Relaxed surfaces of Mg2SCl2 (P-3m1)

Miller indices refer to the conventional cell with roughly a = 3.7 Å, c = 9.6 Å. A slab's termination, or an adsorbate's site, needn't be the most stable one. Unless it was free, the lattice is the bulk crystal's, which may come from another functional.

A (0001) slab (4 Cl, 4 Mg and 2 S atoms), relaxed in r2SCAN+rVV10:
10
Lattice="3.6468 0 0 -1.8234 3.1582 0 0 0 28.859" pbc="T T F"
Cl 0 2.105 7.16
Mg 1.823 1.053 8.514
S 0 0 10.023
Mg 0 2.105 11.532
Cl 1.823 1.053 12.887
Cl 0 2.105 15.972
Mg 1.823 1.053 17.327
S 0 0 18.836
Mg 0 2.105 20.345
Cl 1.823 1.053 21.699
